Relaxed structures from a DFT study of these cases:
- (cyclopentadienyl)tris(dimethylamido)hafnium adsorbed on a full inhibitor layer of butyltrihydroxysilane (bound by Si(nBu)(OH)3 + OH* → SiC4H11O3* + H2O; 4.2 per nm²) on amorphous HfO2 with 6.7 OH per nm²
- the reaction [C4H10O3Si]H* + HfCp(NMe2)3 → [C4H10O3Si]Hf(C5H5)(NMe2)2* + HNMe2 (HfCp(NMe2)3 = (cyclopentadienyl)tris(dimethylamido)hafnium) at a full inhibitor layer of butyltrihydroxysilane (bound by Si(nBu)(OH)3 + OH* → SiC4H11O3* + H2O; 4.2 per nm²) on amorphous HfO2 with 6.7 OH per nm²
- the reaction O-H* + HfCp(NMe2)3 → O-Hf(C5H5)(NMe2)2* + HNMe2 (HfCp(NMe2)3 = (cyclopentadienyl)tris(dimethylamido)hafnium) at a full inhibitor layer of butyltrihydroxysilane (bound by Si(nBu)(OH)3 + OH* → SiC4H11O3* + H2O; 4.2 per nm²) on amorphous HfO2 with 6.7 OH per nm²
- (cyclopentadienyl)tris(dimethylamido)hafnium adsorbed on a full inhibitor layer of butyltrihydroxysilane (bound by Si(nBu)(OH)3 + OH* → SiC4H11O3* + H2O; 4.2 per nm²), less one molecule per cell, on amorphous HfO2 with 6.7 OH per nm²
- the reaction [C4H10O3Si]H* + HfCp(NMe2)3 → [C4H10O3Si]Hf(C5H5)(NMe2)2* + HNMe2 (HfCp(NMe2)3 = (cyclopentadienyl)tris(dimethylamido)hafnium) at a full inhibitor layer of butyltrihydroxysilane (bound by Si(nBu)(OH)3 + OH* → SiC4H11O3* + H2O; 4.2 per nm²), less one molecule per cell, on amorphous HfO2 with 6.7 OH per nm²
- the reaction O-H* + HfCp(NMe2)3 → O-Hf(C5H5)(NMe2)2* + HNMe2 (HfCp(NMe2)3 = (cyclopentadienyl)tris(dimethylamido)hafnium) at a full inhibitor layer of butyltrihydroxysilane (bound by Si(nBu)(OH)3 + OH* → SiC4H11O3* + H2O; 4.2 per nm²), less one molecule per cell, on amorphous HfO2 with 6.7 OH per nm²

They can include metastable forms and reference structures, such as a clean host or a free molecule. Learned potentials proposed many of the starting structures, and made any amorphous part.

A slab (C29H80Hf29N2O73Si5), relaxed in r2SCAN+rVV10 with the first 49 atoms held:
218
Lattice="11.0452 0 0 -0.3012 10.8186 0 0 0 37.5" pbc="T T F"
H 3.936 6.808 6
O 4.147 7.473 6.655
H 0.503 1.544 7.021
H 2.618 3.776 7.005
O 1.034 0.885 7.479
O 1.971 3.436 7.627
H 6.892 8.544 7.691
O 1.544 9.102 7.87
O 9.528 8.735 8.066
Hf 3.057 7.979 8.209
H 4.377 10.627 8.22
O 2.018 6.307 8.3
O 4.565 9.685 8.312
O 6.901 8.257 8.61
Hf -0.088 9.996 8.559
O 10.165 4.413 8.75
Hf 2.333 1.742 8.914
O 4.261 1.958 8.916
Hf 1.026 4.792 8.981
H 6.879 6.044 8.958
O 9.872 0.572 9.287
O 6.962 5.309 9.578
O 7.571 2.533 9.751
Hf 8.725 8.243 9.782
O 1.72 0.124 9.932
Hf 5.617 9.168 10.042
O 1.548 3.061 10.13
Hf 8.717 4.309 10.109
O 3.958 7.954 10.117
Hf 5.618 2.347 10.356
O 9.403 6.454 10.39
O 10.53 9.066 10.431
O 5.564 0.263 10.567
Hf 8.797 1.012 10.78
O 7.66 9.826 10.836
O 0.983 5.385 10.872
O 5.046 4.194 10.951
O 6.887 7.56 10.973
O 9.74 2.813 11.216
Hf 6.206 5.764 11.69
O 1.466 8.172 11.661
Hf 0.733 10.249 11.7
Hf -0.152 6.857 11.828
Hf 0.517 3.438 11.92
O 7.726 4.499 11.956
O 4.279 2.079 12.061
O 6.846 1.814 12.203
Hf 3.387 7.977 12.179
O 5.192 9.052 12.168
O 10.061 0.155 12.2
O 1.067 1.494 12.352
O 4.173 6.141 12.368
O 2.89 10.22 12.523
O 10.259 5.038 12.585
Hf 5.21 0.323 12.665
O 9.354 8.106 12.712
Hf 4 3.948 12.795
Hf 7.33 8.731 12.754
O 2.029 4.121 13.183
O 6.739 6.903 13.467
Hf 7.435 3.165 13.591
O 5.766 4.335 13.613
O 6.685 10.486 13.571
O 0.52 9.847 13.746
Hf 10.818 1.069 13.934
O 0.344 6.882 13.892
O 8.872 1.732 14.066
O -0.054 3.145 14.163
O 2.88 8.145 14.231
Hf 10.197 5.126 14.568
Hf 10.055 8.551 14.634
Hf 2.384 10.246 14.6
O 4.488 0.315 14.663
O 3.791 2.897 14.663
O 8.214 4.658 14.887
O 7.928 8.755 14.851
O 1.639 1.208 15.06
H 5.494 5.171 15.102
Hf 8.033 0.255 15.226
O 6.614 1.927 15.194
Hf 1.827 3.392 15.174
O 9.689 10.491 15.236
O 3.158 5.22 15.376
Hf 7.389 6.704 15.371
Hf 1.888 6.779 15.361
O 9.387 6.784 15.482
O 0.717 5.068 15.794
O 5.671 5.68 15.939
Hf 4.814 1.91 16.005
O 0.47 8.197 16.135
H 8.688 4.054 16.464
H 0.996 8.892 16.59
O 2.396 9.747 16.577
H 0.671 1.537 16.668
O 8.882 1.406 16.842
O 0.329 2.423 16.897
O 6.694 10.164 16.938
O 2.858 3.329 17.059
O 9.291 3.993 17.245
Hf 4.061 5.143 17.235
O 2.846 6.915 17.197
O 7.068 7.55 17.22
O 5.376 3.458 17.43
H 6.674 0.095 17.535
O 4.239 0.757 17.548
H 9.637 9.45 17.495
Si 9.844 2.469 17.56
H 10.164 6.989 17.63
H 7.722 1.542 17.663
H 3.067 7.704 17.716
H 2.507 3.004 17.894
Si 7.303 8.958 17.974
Si 2.915 10.412 17.963
O 6.848 1.492 18.195
H 5.974 6.95 18.233
C 9.061 9.296 18.414
H 8.021 4.22 18.522
H 0.582 10.458 18.461
O 5.141 6.515 18.558
Si 6.205 2.897 18.733
H 8.996 6.339 18.749
C 9.942 6.887 18.69
H 1.569 1.207 18.762
H 0.149 5.123 18.837
O 3.722 9.22 18.803
C 1.731 0.139 18.949
H 9.044 10.272 18.911
O 7.326 3.996 19.167
H 5.442 9.18 19.184
O 3.537 4.914 19.252
C 0.004 6.08 19.344
H 0.962 6.61 19.306
C 9.785 8.276 19.304
O 6.409 9.111 19.321
H 10.487 1.126 19.398
C 9.85 2.017 19.361
H 8.838 1.627 19.518
H 10.788 8.666 19.514
H 3.366 8.758 19.583
H 4.767 1.455 19.901
Si 4.413 6.048 20.01
H 7.372 6.438 20.084
C 5.298 2.35 20.233
H 9.281 8.212 20.276
H 10.818 5.874 20.391
H 0.179 3.222 20.536
C 1.358 10.715 20.465
C 10.182 2.888 20.569
H 4.545 3.061 20.563
H 9.565 3.791 20.56
H 1.858 9.781 20.748
O 3.493 7.181 20.768
H 0.311 10.572 20.75
H 6.886 1.129 21.024
H 3.281 1.185 21.006
H 1.729 1.972 20.99
H 6.044 4.56 21.112
C 7.018 6.462 21.117
C 5.753 5.602 21.229
C 2.237 1.046 21.28
H 6.794 7.51 21.341
C 6.276 1.979 21.353
H 6.978 2.804 21.526
H 0.32 7.802 21.563
H 3.347 4.005 21.722
H 9.076 6.442 21.742
H 10.49 1.154 21.793
H 8.863 1.767 21.813
C 9.909 2.08 21.84
H 0.851 4.925 21.779
H 8.273 4.888 21.834
C 8.136 5.957 22.024
H 5.357 5.695 22.245
H -0.238 9.24 22.414
H 4.32 9.181 22.406
H 4.978 0.748 22.541
C 2.881 4.48 22.57
C 1.551 4.966 22.598
C 0.22 8.251 22.555
C 5.605 1.633 22.674
Hf 2.946 6.979 22.739
C 2.143 0.849 22.782
H 4.921 2.442 22.953
H 1.109 0.694 23.098
H 10.546 7.643 23.131
H 2.41 10.791 23.092
C 10.189 2.781 23.16
H 9.675 3.744 23.218
N 1.504 8.349 23.215
H 5.884 9.048 23.205
H 2.526 1.72 23.319
H 0.208 2.965 23.3
C 4.8 8.994 23.377
H 7.303 0.594 23.542
C 7.879 6.193 23.505
H 7.786 7.263 23.712
C 6.612 1.405 23.793
C 3.465 4.741 23.829
H 6.956 5.712 23.836
C 1.305 5.495 23.886
N 4.403 7.707 23.927
H 9.845 2.172 24
H 7.213 2.303 23.961
H 4.517 9.822 24.041
H 4.48 4.514 24.118
H 8.692 5.804 24.124
H 0.379 5.937 24.223
C 2.488 5.37 24.641
C 1.344 8.849 24.566
H 0.819 9.812 24.575
H 6.123 1.147 24.735
H 2.315 8.987 25.046
C 4.999 7.489 25.222
H 6.084 7.651 25.196
H 0.752 8.156 25.189
H 4.821 6.472 25.568
H 2.627 5.713 25.655
H 4.588 8.181 25.973

A slab (C27H77Hf29N3O71Si4), relaxed in r2SCAN+rVV10 with the first 49 atoms held:
211
Lattice="11.0452 0 0 -0.3012 10.8186 0 0 0 35" pbc="T T F"
H 3.936 6.808 6
O 4.147 7.473 6.655
H 0.503 1.544 7.021
H 2.618 3.776 7.005
O 1.034 0.885 7.479
O 1.971 3.436 7.627
H 6.892 8.544 7.691
O 1.544 9.102 7.87
O 9.528 8.735 8.066
Hf 3.057 7.979 8.209
H 4.377 10.627 8.22
O 2.018 6.307 8.3
O 4.565 9.685 8.311
O 6.901 8.257 8.61
Hf -0.088 9.996 8.559
O 10.165 4.413 8.75
Hf 2.333 1.742 8.914
O 4.261 1.958 8.916
Hf 1.026 4.792 8.981
H 6.879 6.044 8.958
O 9.872 0.572 9.287
O 6.962 5.309 9.578
O 7.571 2.533 9.751
Hf 8.725 8.243 9.782
O 1.72 0.124 9.932
Hf 5.617 9.168 10.042
O 1.548 3.061 10.13
Hf 8.717 4.309 10.109
O 3.958 7.954 10.117
Hf 5.618 2.347 10.356
O 9.403 6.454 10.389
O 10.53 9.066 10.431
O 5.564 0.263 10.567
Hf 8.797 1.012 10.78
O 7.66 9.826 10.836
O 0.983 5.385 10.872
O 5.046 4.194 10.951
O 6.887 7.56 10.973
O 9.74 2.813 11.216
Hf 6.206 5.764 11.69
O 1.466 8.172 11.661
Hf 0.733 10.249 11.7
Hf -0.152 6.857 11.828
Hf 0.517 3.438 11.92
O 7.726 4.499 11.956
O 4.279 2.079 12.061
O 6.846 1.814 12.203
Hf 3.387 7.977 12.179
O 5.192 9.052 12.168
O 10.034 0.162 12.221
O 1.045 1.49 12.352
O 4.17 6.147 12.37
O 2.865 10.218 12.534
O 10.26 5.04 12.583
Hf 5.211 0.316 12.677
O 9.372 8.104 12.742
Hf 4.009 3.949 12.778
Hf 7.336 8.745 12.768
O 2.032 4.125 13.154
O 6.755 6.907 13.455
Hf 7.442 3.155 13.58
O 5.775 4.344 13.593
O 6.672 10.477 13.61
O 0.496 9.848 13.755
O 0.368 6.856 13.907
Hf 10.794 1.061 13.965
O 8.863 1.749 14.162
O -0.047 3.147 14.151
O 2.88 8.155 14.251
O 3.792 2.854 14.585
Hf 10.223 5.121 14.565
Hf 2.345 10.243 14.623
O 4.459 0.274 14.657
Hf 10.06 8.551 14.666
O 8.246 4.67 14.853
O 7.942 8.725 14.871
O 1.608 1.244 15.041
H 5.54 5.178 14.989
O 6.557 1.941 15.136
Hf 1.851 3.34 15.087
Hf 8.012 0.271 15.33
O 3.151 5.163 15.314
O 9.665 10.489 15.275
Hf 7.421 6.703 15.359
Hf 1.92 6.758 15.355
O 9.431 6.77 15.528
O 0.725 5.007 15.847
O 5.686 5.685 15.841
Hf 4.798 1.883 15.974
O 0.545 8.207 16.131
H 8.145 4.113 16.434
H 0.997 8.912 16.639
O 2.349 9.934 16.655
O 6.542 10.016 16.894
O 8.552 1.266 17.022
O 2.945 3.125 16.973
Hf 4.117 5.049 17.12
O 3.017 6.908 17.1
O 7.069 7.472 17.232
O 10.613 2.903 17.263
O 5.455 3.414 17.258
H 6.418 3.607 17.34
H 5.749 10.508 17.267
H 10.897 3.821 17.371
O 8.122 3.9 17.398
O 4.681 0.511 17.512
H 9.634 9.64 17.608
H 3.232 7.674 17.666
Si 9.057 2.576 17.773
H 2.618 2.904 17.853
H 9.647 7.153 17.887
Si 7.259 8.914 17.955
Si 3.138 10.393 17.985
H 6.166 6.691 18.14
C 9.038 9.161 18.39
H 0.689 5.999 18.495
O 5.403 6.129 18.504
H 0.624 8.451 18.721
O 3.781 8.997 18.655
C 9.625 7.792 18.772
H 2.002 1.331 18.988
O 3.456 4.852 19.082
H 9.061 9.844 19.247
C 2.385 0.353 19.301
H 5.477 8.94 19.261
C -0.021 7.842 19.364
O 6.442 8.996 19.361
H 1.187 10.551 19.416
C 0.57 6.446 19.485
H 8.965 7.289 19.492
H 3.506 8.606 19.501
C 8.932 2.423 19.616
H 10.382 0.802 19.668
H 4.945 1.275 19.827
H 7.954 1.957 19.807
Si 4.573 5.692 19.884
H 1.555 6.439 19.953
H 8.872 3.424 20.051
H -0.093 5.79 20.06
C 10.03 1.614 20.315
H 7.626 5.181 20.288
H -0.051 8.342 20.339
H 10.908 2.252 20.481
H 3.875 2.467 20.517
C 3.113 0.468 20.648
H 5.721 3.714 20.589
O 4.007 7.043 20.644
C 4.273 1.458 20.67
H 3.198 10.3 20.934
C 5.652 4.718 21.017
C 7.068 5.26 21.228
H 8.71 0.361 21.44
H 2.398 0.742 21.432
H 7.055 6.332 21.466
C 9.569 1.013 21.639
H 4.172 7.099 21.614
H 9.828 4.836 21.686
H 2.053 8.589 21.651
H -0.271 10.277 21.699
H 1.789 4.999 21.814
H 5.629 0.436 22.008
C 5.054 1.363 21.975
H 5.144 4.605 21.985
H 5.759 2.185 22.098
H 7.801 3.432 22.062
H 2.866 3.631 22.066
H 0.308 6.643 22.177
H 9.198 1.813 22.29
C 7.79 4.492 22.329
C 10.658 0.23 22.351
H 5.821 8.742 22.382
C 2.103 4.258 22.549
C 9.205 4.985 22.573
C 1.574 8.416 22.603
H 4.213 9.421 22.649
H 0.437 0.883 22.65
H 4.382 1.37 22.839
H 1.243 3.604 22.766
H 9.203 6.055 22.798
C 0.653 7.386 22.877
C 5.007 8.844 23.115
H 9.988 10.55 23.25
H 7.205 4.561 23.253
H 6.425 6.661 23.336
H 9.689 4.464 23.403
N 4.514 7.548 23.542
N 2.624 4.879 23.753
C 1.759 9.169 23.789
H 2.401 10.03 23.904
H 5.4 9.436 23.957
C 5.616 6.748 24.068
H 4.003 3.324 24.161
C 0.271 7.492 24.238
H 5.286 5.737 24.321
Hf 2.691 6.87 24.252
C 3.167 3.861 24.636
H 10.634 6.835 24.756
C 0.945 8.603 24.796
H 2.406 3.107 24.894
H 6.046 7.197 24.976
H 3.535 4.301 25.565
H 0.872 8.943 25.818
N 3.066 6.834 26.252
H 4.576 8.284 26.32
H 1.459 5.503 26.523
C 3.893 7.758 26.991
C 2.101 6.174 27.105
H 3.291 8.515 27.519
H 1.449 6.891 27.63
H 4.498 7.241 27.75
H 2.597 5.561 27.871

A slab (C27H77Hf29N3O71Si4), relaxed in r2SCAN+rVV10 with the first 49 atoms held:
211
Lattice="11.0452 0 0 -0.3012 10.8186 0 0 0 35" pbc="T T F"
H 3.936 6.808 6
O 4.147 7.473 6.655
H 0.503 1.544 7.021
H 2.618 3.776 7.005
O 1.034 0.885 7.479
O 1.971 3.436 7.627
H 6.892 8.544 7.691
O 1.544 9.102 7.87
O 9.528 8.735 8.066
Hf 3.057 7.979 8.209
H 4.377 10.627 8.22
O 2.018 6.307 8.3
O 4.565 9.685 8.311
O 6.901 8.257 8.61
Hf -0.088 9.996 8.559
O 10.165 4.413 8.75
Hf 2.333 1.742 8.914
O 4.261 1.958 8.916
Hf 1.026 4.792 8.981
H 6.879 6.044 8.958
O 9.872 0.572 9.287
O 6.962 5.309 9.578
O 7.571 2.533 9.751
Hf 8.725 8.243 9.782
O 1.72 0.124 9.932
Hf 5.617 9.168 10.042
O 1.548 3.061 10.13
Hf 8.717 4.309 10.109
O 3.958 7.954 10.117
Hf 5.618 2.347 10.356
O 9.403 6.454 10.389
O 10.53 9.066 10.431
O 5.564 0.263 10.567
Hf 8.797 1.012 10.78
O 7.66 9.826 10.836
O 0.983 5.385 10.872
O 5.046 4.194 10.951
O 6.887 7.56 10.973
O 9.74 2.813 11.216
Hf 6.206 5.764 11.69
O 1.466 8.172 11.661
Hf 0.733 10.249 11.7
Hf -0.152 6.857 11.828
Hf 0.517 3.438 11.92
O 7.726 4.499 11.956
O 4.279 2.079 12.061
O 6.846 1.814 12.203
Hf 3.387 7.977 12.179
O 5.192 9.052 12.168
O 10.029 0.15 12.221
O 1.039 1.483 12.323
O 4.167 6.146 12.363
O 2.87 10.22 12.541
O 10.28 5.046 12.639
Hf 5.214 0.318 12.673
O 9.379 8.104 12.742
Hf 4 3.948 12.782
Hf 7.348 8.758 12.76
O 2.031 4.104 13.165
O 6.744 6.933 13.446
Hf 7.444 3.174 13.566
O 5.768 4.349 13.591
O 6.686 10.489 13.607
O 0.506 9.836 13.743
Hf 10.81 1.062 13.935
O 0.374 6.869 13.925
O 8.874 1.761 14.129
O -0.034 3.131 14.15
O 2.912 8.144 14.25
O 3.798 2.833 14.581
Hf 2.362 10.206 14.624
O 4.486 0.237 14.669
Hf 10.221 5.095 14.651
Hf 10.087 8.55 14.662
O 8.176 4.741 14.785
O 7.97 8.753 14.859
O 1.663 1.198 14.967
H 5.581 5.193 14.964
O 6.579 1.94 15.141
Hf 1.852 3.323 15.121
Hf 8.037 0.297 15.306
O 3.21 5.158 15.291
Hf 1.938 6.734 15.345
Hf 7.444 6.727 15.329
O 9.7 10.509 15.285
O 9.449 6.789 15.554
O 0.805 5.017 15.818
O 5.724 5.698 15.824
Hf 4.804 1.852 15.952
O 0.612 8.237 16.112
H 8.612 4.037 16.318
H 1.034 8.928 16.662
O 2.323 10.042 16.706
H 0.599 1.355 16.766
O 9.445 3.983 16.829
O 0.268 2.26 16.859
O 6.599 10.103 16.919
O 8.681 1.409 16.95
O 3.053 3.106 16.965
H 6.477 3.616 17.081
Hf 4.169 5.053 17.082
O 3.049 6.89 17.106
O 5.545 3.416 17.199
O 7.102 7.508 17.219
H 5.77 10.56 17.275
O 4.724 0.52 17.538
Si 9.75 2.472 17.456
H 9.585 9.729 17.541
H 3.22 7.651 17.69
H 2.71 2.936 17.851
Si 7.274 8.945 17.947
Si 3.148 10.458 18.028
H 6.227 6.701 18.104
H 9.866 7.316 18.068
C 9.033 9.291 18.379
O 5.511 6.076 18.474
H 0.687 8.809 18.73
O 3.738 9.035 18.694
C 9.746 8.032 18.888
H 2.232 1.531 19.039
O 3.556 4.798 19.063
H 5.437 8.91 19.187
H 9.021 10.062 19.161
C 9.887 2.498 19.304
H 0.797 3.443 19.259
H 0.972 6.385 19.262
O 6.401 8.972 19.326
H 1.479 0.018 19.436
C 2.457 0.504 19.351
C 0.058 8.343 19.498
H 3.421 8.669 19.532
H 10.127 1.465 19.592
H 9.132 7.529 19.646
H 8.899 2.689 19.743
Si 4.679 5.634 19.849
C 10.941 3.445 19.886
H 10.573 4.476 19.851
C 0.75 7.11 20.05
H 5.207 0.739 20.124
H 4.343 2.253 20.236
H -0.071 9.089 20.29
H 6.128 3.821 20.479
H 1.691 7.343 20.549
O 4.081 6.984 20.593
C 3.14 0.548 20.728
C 4.477 1.285 20.733
H 7.585 5.86 20.703
H 0.107 6.617 20.784
C 5.778 4.711 21.016
H 2.982 10.344 21.104
H 2.364 3.718 21.16
H 7.017 10.446 21.199
H 0.522 2.005 21.337
C 0.302 3.078 21.311
H 2.47 1.032 21.447
H 4.478 7.193 21.443
C 6.98 5.499 21.545
H 8.186 8.093 21.685
C 1.505 3.86 21.822
C 7.932 10.302 21.753
H 5.177 4.334 21.853
H 1.301 4.933 21.852
H 10.494 3.221 21.983
H 8.197 3.783 21.96
C 8.55 9.056 22.006
C 5.025 1.487 22.139
H 5.986 2.006 22.126
H 9.717 5.755 22.147
H 6.642 6.395 22.081
H 5.801 8.623 22.133
C 9.024 0.489 22.345
H 8.812 1.547 22.317
C 7.864 4.686 22.486
H 5.186 0.537 22.652
H 4.335 2.082 22.746
H 4.248 9.272 22.691
H 1.788 3.544 22.829
C 9.735 9.294 22.75
C 9.071 5.47 22.983
C 5.162 8.744 23.011
C 9.841 10.691 22.96
H 10.426 8.539 23.097
H 7.262 4.342 23.335
H 4.837 7.744 23.358
H 10.927 0.379 23.504
H 8.764 6.387 23.494
H 9.675 4.885 23.68
N 5.852 9.456 24.056
H 8.98 2.204 24.339
Hf 7.85 9.858 24.273
H 4.103 10.401 24.784
C 4.938 9.776 25.138
C 8.746 1.997 25.382
H 6.51 7.227 25.439
N 8.316 8.285 25.49
N 8.357 0.616 25.577
H 4.5 8.868 25.581
H 7.945 2.687 25.686
H 7.944 6.205 25.651
H 10.177 7.292 25.724
H 10.251 9.064 25.778
C 7.492 7.174 25.911
H 5.446 10.323 25.933
H 9.631 2.252 25.986
C 9.645 8.197 26.058
C 8.101 0.388 26.992
H 7.346 7.173 27.003
H 9.611 8.167 27.158
H 7.545 10.162 27.182
H 7.274 1.015 27.358
H 8.985 0.635 27.6

A slab (C27H77Hf29N3O71Si4), relaxed in r2SCAN+rVV10 with the first 49 atoms held:
211
Lattice="11.0452 0 0 -0.3012 10.8186 0 0 0 35" pbc="T T F"
H 3.936 6.808 6
O 4.147 7.473 6.655
H 0.503 1.544 7.021
H 2.618 3.776 7.005
O 1.034 0.885 7.479
O 1.971 3.436 7.627
H 6.892 8.544 7.691
O 1.544 9.102 7.87
O 9.528 8.735 8.066
Hf 3.057 7.979 8.209
H 4.377 10.627 8.22
O 2.018 6.307 8.3
O 4.565 9.685 8.311
O 6.901 8.257 8.61
Hf -0.088 9.996 8.559
O 10.165 4.413 8.75
Hf 2.333 1.742 8.914
O 4.261 1.958 8.916
Hf 1.026 4.792 8.981
H 6.879 6.044 8.958
O 9.872 0.572 9.287
O 6.962 5.309 9.578
O 7.571 2.533 9.751
Hf 8.725 8.243 9.782
O 1.72 0.124 9.932
Hf 5.617 9.168 10.042
O 1.548 3.061 10.13
Hf 8.717 4.309 10.109
O 3.958 7.954 10.117
Hf 5.618 2.347 10.356
O 9.403 6.454 10.389
O 10.53 9.066 10.431
O 5.564 0.263 10.567
Hf 8.797 1.012 10.78
O 7.66 9.826 10.836
O 0.983 5.385 10.872
O 5.046 4.194 10.951
O 6.887 7.56 10.973
O 9.74 2.813 11.216
Hf 6.206 5.764 11.69
O 1.466 8.172 11.661
Hf 0.733 10.249 11.7
Hf -0.152 6.857 11.828
Hf 0.517 3.438 11.92
O 7.726 4.499 11.956
O 4.279 2.079 12.061
O 6.846 1.814 12.203
Hf 3.387 7.977 12.179
O 5.192 9.052 12.168
O 10.042 0.148 12.213
O 1.047 1.488 12.335
O 4.162 6.145 12.361
O 2.871 10.218 12.537
O 10.281 5.041 12.628
Hf 5.228 0.324 12.671
O 9.379 8.1 12.744
Hf 3.991 3.947 12.778
Hf 7.349 8.747 12.765
O 2.02 4.109 13.176
O 6.744 6.924 13.444
Hf 7.439 3.191 13.575
O 5.756 4.352 13.59
O 6.696 10.484 13.61
O 0.503 9.838 13.75
Hf 10.814 1.058 13.935
O 0.366 6.864 13.93
O 8.877 1.762 14.086
O -0.04 3.131 14.176
O 2.896 8.138 14.25
O 3.783 2.838 14.579
Hf 10.194 5.088 14.634
Hf 2.37 10.21 14.612
O 4.49 0.247 14.661
O 8.188 4.76 14.74
Hf 10.08 8.544 14.671
O 7.972 8.729 14.86
O 1.655 1.196 14.994
H 5.537 5.236 14.964
O 6.571 1.94 15.116
Hf 1.844 3.331 15.136
Hf 8.039 0.34 15.283
O 3.178 5.155 15.313
Hf 7.45 6.695 15.326
O 9.688 10.515 15.292
Hf 1.922 6.744 15.363
O 9.46 6.783 15.582
O 5.691 5.741 15.818
Hf 4.801 1.864 15.947
O 0.77 5.025 15.855
O 0.589 8.236 16.14
H 1.057 8.936 16.643
O 2.379 9.98 16.675
H 0.609 1.375 16.757
O 8.684 1.533 16.887
O 0.293 2.28 16.906
O 6.644 10.142 16.922
O 3.068 3.093 16.969
H 6.499 3.651 16.992
O 9.539 4.091 17.041
O 5.571 3.442 17.146
Hf 4.161 5.051 17.093
O 3.041 6.895 17.123
O 7.098 7.51 17.221
H 5.8 10.586 17.276
H 10.216 4.679 17.406
O 4.749 0.532 17.54
Si 9.774 2.501 17.504
H 9.65 9.71 17.573
H 3.218 7.648 17.72
H 2.737 2.916 17.858
Si 7.313 8.95 17.895
Si 3.191 10.418 18.002
H 9.821 7.273 18.096
H 6.203 6.672 18.18
C 9.065 9.276 18.391
O 5.504 6.033 18.515
H 0.734 8.623 18.742
O 3.753 9.029 18.723
C 9.735 7.996 18.915
H 2.174 1.47 18.974
H 4.709 9.024 18.969
O 3.514 4.784 19.05
O 6.347 8.982 19.239
H 9.05 10.043 19.179
H 1.103 10.75 19.194
C 2.377 0.429 19.251
C 9.883 2.372 19.354
H 0.711 3.474 19.441
H 0.904 6.242 19.382
C 0.064 8.244 19.52
H 10.226 1.352 19.572
H 9.098 7.527 19.678
H 8.876 2.436 19.785
Si 4.628 5.602 19.883
C 10.829 3.375 20.022
H 10.373 4.372 20.02
C 0.664 6.994 20.139
H 6.743 9.324 20.053
H 3.743 7.635 20.176
H 4.993 0.776 20.347
H -0.015 9.037 20.274
H 4.01 2.214 20.461
H 6.019 3.724 20.471
C 2.897 0.391 20.694
O 4.153 6.932 20.702
H 1.585 7.201 20.687
H -0.04 6.541 20.844
C 4.158 1.222 20.904
H 7.419 5.82 20.909
C 5.645 4.585 21.04
H 2.787 10.171 20.991
H 2.122 0.762 21.375
H 0.483 1.941 21.436
C 0.157 2.986 21.449
H 2.146 3.841 21.414
C 6.804 5.344 21.686
H 4.991 4.174 21.818
H 7.212 7.987 21.784
H 8.097 3.651 21.941
H 6.12 10.455 21.886
C 1.255 3.854 22.049
C 7.739 8.912 21.964
C 7.167 10.214 22.005
H 10.309 3.012 22.083
H 0.938 4.895 22.137
C 9.119 9.034 22.232
C 8.5 0.314 22.304
H 6.399 6.153 22.304
H 9.822 8.217 22.288
C 4.515 1.365 22.378
H 8.386 1.381 22.422
H 9.505 5.659 22.397
H 5.464 1.889 22.515
C 9.403 10.401 22.45
C 7.702 4.472 22.554
H 10.669 0.003 22.698
H 4.596 0.391 22.869
H 3.744 1.932 22.907
H 5.306 8.307 22.898
H 1.538 3.509 23.046
C 8.849 5.257 23.174
H 7.094 4.007 23.338
H 9.464 4.637 23.831
H 8.476 6.103 23.76
C 4.977 8.446 23.926
H 4.032 9.013 23.9
H 4.733 7.452 24.329
H -0.103 8.836 24.354
Hf 7.899 9.704 24.37
H 6.759 1.435 24.625
N 5.971 9.119 24.738
H 10.733 7.122 24.763
H 8.085 2.542 25.034
C 10.538 8.152 25.102
N 9.127 8.386 25.327
C 7.528 1.655 25.374
N 8.394 0.513 25.58
H 0.071 8.3 26.026
H 4.51 9.972 26.012
C 5.425 9.362 26.066
H 8.8 6.465 26.163
H 10.038 1.641 26.299
H 7.005 1.935 26.302
C 8.639 7.53 26.393
C 9.398 0.789 26.582
H 7.57 7.677 26.556
H 5.155 8.421 26.568
H 6.144 9.888 26.696
H 9.736 10.736 26.731
H 9.159 7.738 27.34
H 8.938 1.045 27.55
